Relaxed surfaces of Ge2SSe3O12 (R-3)

Miller indices refer to the conventional cell with roughly a = 10.9 Å, c = 13.3 Å. A slab's termination, or an adsorbate's site, needn't be the most stable one. Unless it was free, the lattice is the bulk crystal's, which may come from another functional.

A (02-21) slab (12 Ge, 72 O, 6 S and 18 Se atoms), relaxed in r2SCAN+rVV10 with the first 52 atoms held:
108
Lattice="10.8339 0 0 -5.4169 9.4997 0 0 0 29.0527" pbc="T T F"
O 1.208 5.34 11.207
O 7.005 5.858 11.218
O 9.667 0.815 11.396
O 3.855 5.561 11.38
O 0.023 8.274 11.478
Se 6.287 2.77 11.55
S 0 4.448 11.607
Se -3.576 7.518 11.555
S 0 8.49 13.016
Se 9.964 0.669 13.073
O -0.023 4.664 13.145
Se 3.576 5.42 13.068
O 6.584 2.624 13.227
O -3.855 7.377 13.243
O 3.828 7.08 13.405
O -1.208 7.598 13.416
O 8.403 0.079 13.48
O -1.195 2.288 13.527
O 5.137 4.845 13.459
O 1.185 7.585 13.453
O 2.634 0.245 13.694
O 1.425 2.469 13.697
O 3.97 2.465 13.685
Ge 0 3.322 14.526
Ge 5.417 3.322 14.526
Se -2.706 4.924 14.491
Ge -2.708 8.072 14.526
Ge 2.708 8.072 14.526
Se 2.706 1.72 14.561
O -1.425 4.175 15.355
O 6.864 4.179 15.368
O -2.634 6.399 15.358
O 1.195 4.356 15.526
O 5.697 1.799 15.594
O 2.431 6.565 15.573
O -4.209 8.545 15.637
O 4.232 8.558 15.6
O 1.589 9.063 15.648
O 4.25 4.02 15.825
O -1.562 8.767 15.809
O 0.023 1.98 15.907
Se 7.258 1.224 15.984
Se 0.87 5.975 15.98
S 5.417 7.653 16.036
S 0 2.196 17.446
Se 4.547 3.874 17.502
Se -1.841 8.626 17.498
O 5.394 7.87 17.575
O 6.978 1.083 17.673
O 1.167 5.829 17.657
O 3.828 0.786 17.834
O 9.626 1.304 17.846
O -1.205 2.598 6.744
O -1.692 7.446 6.815
O 5.405 4.866 7.05
Se 9.12 2.328 8.226
Se -1.123 7.083 8.254
S 5.407 5.16 8.456
O -0.154 1.518 8.929
O -1.497 3.914 8.996
O 4.073 4.227 9.041
O 6.545 4.244 9.125
O -2.541 6.459 9.115
O -1.253 8.788 9.072
O 2.536 6.468 9.181
O 3.97 8.693 9.181
O 1.387 8.78 9.2
Se 2.678 1.705 9.539
Ge -2.719 4.847 10.01
Se 2.661 7.979 10.032
Ge 5.364 0.029 10.139
Ge 10.727 0.172 10.078
Ge 2.782 4.879 10.1
O 1.692 0.612 10.437
O 4.128 1.425 10.442
O 2.177 3.152 10.365
O 6.571 1.132 11.015
O 5.701 8.105 11.043
O 7.841 3.351 11.179
O -1.184 5.334 11.19
O 1.184 1.31 17.863
O 2.993 3.293 17.874
O 4.263 5.512 18.038
O -0.284 8.039 18.009
O 6.706 5.219 18.611
O -1.692 6.032 18.616
O 8.657 3.492 18.688
Ge 5.47 6.615 18.913
Ge 2.719 1.797 19.043
Ge 8.052 1.765 18.952
Ge 0.107 6.472 18.974
Se 2.756 8.165 19.02
Se -2.678 4.939 19.513
O 2.541 0.185 19.938
O 8.298 0.176 19.872
O 4.289 2.4 19.928
O 4.03 7.364 19.852
O 1.447 7.451 19.871
O 6.761 2.417 20.012
O -4.163 7.355 19.981
O 1.497 2.73 20.056
O 0.154 5.126 20.123
S 5.427 1.484 20.597
Se 1.714 4.316 20.827
Se -4.294 9.061 20.799
O 5.429 1.778 22.002
O -3.725 8.698 22.238
O 1.205 4.046 22.308

A (10-11) slab (8 Ge, 48 O, 4 S and 12 Se atoms), relaxed in r2SCAN+rVV10 with the first 32 atoms held:
72
Lattice="7.6968 0 0 0.072 7.6964 0 0 0 29.4459" pbc="T T F"
Se 1.474 6.494 11.518
S 2.745 2.719 11.587
O 2.036 3.718 12.544
O 3.704 2.002 12.576
O 0.364 5.788 12.622
O 2.182 7.55 12.666
Ge 3.956 0.107 12.811
Ge 0.144 3.955 12.811
O 5.803 0.36 12.957
O 7.62 2.122 13.001
O 4.28 5.909 13.046
O 5.948 4.193 13.079
S 5.24 5.191 14.036
Se 6.51 1.416 14.105
O 3.786 0.329 14.646
O 0.414 4.118 14.654
O 7.624 0.321 14.8
O 4.248 4.241 14.763
Se 1.477 5.272 15.341
Se 2.699 1.449 15.362
O 3.863 2.146 16.408
O 2.004 0.342 16.463
O 2.193 4.178 16.454
O 0.393 5.977 16.458
Ge 0.144 0.143 16.659
Ge 4.028 3.991 16.659
O 7.664 2.004 16.861
O 5.863 3.803 16.865
O 4.194 5.836 16.911
O 6.053 7.64 16.855
Se 6.58 2.71 17.978
Se 5.357 6.532 17.956
O 3.273 0.784 6.362
O 0.74 4.516 6.489
Se 2.457 1.766 7.319
Se 1.551 5.563 7.381
O 3.829 2.477 8.292
O 0.202 6.311 8.336
O 1.88 0.593 8.581
O 2.121 4.498 8.745
Ge 0.17 0.259 9.058
O 7.557 2.08 9.062
Ge 3.845 4.075 9.087
O 4.211 5.904 9.062
O 5.947 0.124 9.193
O 5.742 3.931 9.209
Se 6.461 2.754 10.207
Se 5.345 6.593 10.163
O 3.736 3.707 10.897
O 0.4 7.648 10.854
O 7.583 3.822 10.963
O 4.177 7.588 10.965
O 3.805 3.777 18.549
O 4.251 0.055 18.606
O 7.668 3.867 18.616
O 0.415 7.644 18.551
S 2.762 2.899 19.318
Se 1.612 6.681 19.336
O 2.063 3.946 20.195
O 3.726 2.214 20.34
O 2.208 0.184 20.354
Ge 4.091 0.366 20.384
Ge 0.106 4.198 20.395
O 0.55 5.967 20.501
O 6.033 4.663 20.631
O 5.744 0.791 20.939
O 4.266 6.322 20.934
O 0.041 2.666 21.276
S 5.435 5.606 21.844
Se 6.302 1.975 22.218
O 4.703 4.696 22.694
O 7.094 1.008 23.2

A (0001) slab (12 Ge, 72 O, 6 S and 18 Se atoms), relaxed in r2SCAN+rVV10 with the first 48 atoms held:
108
Lattice="10.8339 0 0 5.4169 9.3824 0 0 0 29.2292" pbc="T T F"
O 12.422 3.958 11.435
O 8.051 6.027 11.435
O 12.028 8.779 11.435
Se 2.711 0.561 11.631
Se 8.993 2.068 11.631
Se 4.547 6.754 11.631
Se 12.675 4.187 13.113
Se 8.123 5.694 13.113
Se 11.704 8.883 13.113
O 2.783 0.227 13.309
O 9.245 2.296 13.309
O 4.222 6.858 13.309
O 7.848 0.079 13.536
O 1.562 2.546 13.536
O 11.113 4.746 13.528
O 6.841 6.757 13.536
O 9.387 6.767 13.528
O 12.001 7.252 13.528
O 6.602 2.417 13.802
O 4.209 2.456 13.802
O 5.44 4.509 13.802
S 5.417 3.127 14.513
Ge 2.708 1.564 14.615
Ge 8.125 1.564 14.615
Ge 5.417 6.255 14.615
Ge 10.834 6.255 14.615
S 0 0 14.716
O 1.208 0.671 15.427
O 9.649 0.711 15.427
O 5.394 8.001 15.427
O 3.855 0.581 15.693
O 8.403 3.048 15.693
O 9.667 5.258 15.701
O 12.281 5.742 15.701
O 3.992 5.753 15.693
O 10.554 7.764 15.701
O 7.005 0.831 15.92
O 2.634 2.9 15.92
O 6.611 5.651 15.92
Se 9.964 3.627 16.116
Se 13.545 6.815 16.116
Se 8.993 8.323 16.116
Se 7.258 1.06 17.598
Se 2.706 2.567 17.598
Se 6.287 5.756 17.598
O 9.639 3.731 17.794
O 13.617 6.482 17.794
O 9.245 8.551 17.794
O 8.228 0.388 6.826
O 1.639 2.062 6.826
O 6.384 6.932 6.826
Se 11.911 2.46 8.258
Se 7.009 7.22 8.258
Se 13.582 9.085 8.258
O 6.653 0.607 8.95
O 2.617 3.317 8.95
O 6.982 5.458 8.95
O 9.35 0.648 9.194
O 1.303 0.961 9.194
O 12.023 5.536 9.245
O 9.617 5.585 9.245
O 10.862 7.644 9.245
O 5.598 7.773 9.194
S 5.417 3.127 9.906
S 10.834 6.255 9.951
Ge 0 0 10.117
Ge 13.455 4.621 10.126
Ge 8.108 4.802 10.126
Ge 10.938 9.342 10.126
O 5.072 1.782 10.629
O 6.755 3.501 10.629
O 4.424 4.099 10.629
O 9.28 3.684 11
O 13.837 6.195 11
O 9.384 8.886 11
O 10.548 1.495 11.313
O 15.099 8.387 11.313
O 6.855 8.882 11.313
O 5.702 1.632 17.916
O 3.979 3.628 17.916
O 6.569 4.122 17.916
O 12.284 3.624 18.229
O 7.83 6.315 18.229
O 12.388 8.826 18.229
O 11.179 1.345 18.601
O 6.41 8.411 18.601
O 14.913 9.009 18.601
Ge 5.417 3.127 19.113
Ge 10.729 3.168 19.103
Ge 13.559 7.708 19.103
Ge 8.213 7.889 19.103
S 0 0 19.324
S 10.834 6.255 19.278
O 4.114 2.167 20.036
O 6.901 2.479 20.036
O 5.236 4.736 20.036
O 10.805 4.866 19.984
O 12.051 6.925 19.984
O 9.645 6.974 19.984
O 9.598 2.52 20.279
O 14.686 7.052 20.279
O 8.217 9.192 20.279
Se 4.34 0.667 20.971
Se 8.086 3.425 20.971
Se 3.825 5.29 20.971
O 3.778 1.065 22.403
O 8.022 2.74 22.403
O 4.45 5.578 22.403

A (11-20) slab (8 Ge, 48 O, 4 S and 12 Se atoms), relaxed in r2SCAN+rVV10 with the first 28 atoms held:
72
Lattice="7.6968 0 0 0.1439 10.9347 0 0 0 26.8851" pbc="T T F"
Se 5.285 10.919 11.222
O 2.121 8.19 11.812
O 5.731 3.016 12.015
Se 1.33 0.893 12.092
Ge 3.884 2.734 12.089
Se 6.438 4.574 12.087
Ge 3.956 8.201 12.089
O 2.038 2.451 12.164
O 5.791 8.212 12.367
Se 2.627 5.483 12.957
O 3.714 4.183 13.236
O 3.791 6.713 13.209
O 0.221 1.169 13.373
O 7.552 4.286 13.351
O 4.136 1.553 13.59
O 7.592 6.931 13.63
O 3.736 9.359 13.613
O 7.57 9.522 13.603
Se 6.508 8.219 13.928
O 1.932 5.471 14.518
Ge 0 0 14.798
O 5.804 0.357 14.821
S 5.096 1.74 14.798
Ge 0.072 5.467 14.798
S 2.745 9.195 14.798
O 2.036 10.578 14.775
O 5.909 5.464 15.077
Se 1.333 2.716 15.668
O 6.318 2.754 6.334
Se 6.506 2.834 7.9
O 0.074 1.216 8.054
O 7.665 4.152 8.084
O 4.501 7.35 8.212
O 3.671 3.906 8.257
S 2.726 3.784 9.347
Ge 7.602 0.219 9.423
O 1.948 5.271 9.425
O 6.051 5.854 9.425
S 5.31 7.341 9.409
Ge 0.122 5.347 9.452
O 6.003 10.777 9.642
O 0.995 9.749 9.934
O 0.394 7.182 10.096
Se 1.776 8.141 10.085
O 4.244 7.066 10.618
O 3.593 3.963 10.69
O 0.194 1.264 10.855
O 4.099 1.295 10.899
O 7.641 4.293 10.9
O 4.089 9.739 10.997
O 0.204 3.942 15.936
O 0.325 1.396 16.04
O 4.066 1.526 15.958
O 3.748 9.405 15.961
O 0.324 6.605 16.237
O 7.585 9.729 16.16
O 4.14 6.525 16.672
Se 5.54 5.604 16.775
O 4.818 3.978 17.114
O 2.097 2.899 17.232
Ge 3.844 2.572 17.425
O 5.73 8.343 17.487
Ge 3.929 8.369 17.464
Se 1.426 6.241 17.619
Se 6.618 9.967 17.645
O 2.249 7.874 17.785
O 3.928 9.723 18.705
O 4.023 1.541 18.771
O 0.399 6.279 18.841
O 7.698 9.705 18.796
Se 2.646 0.09 19.012
O 2.553 0.149 20.59
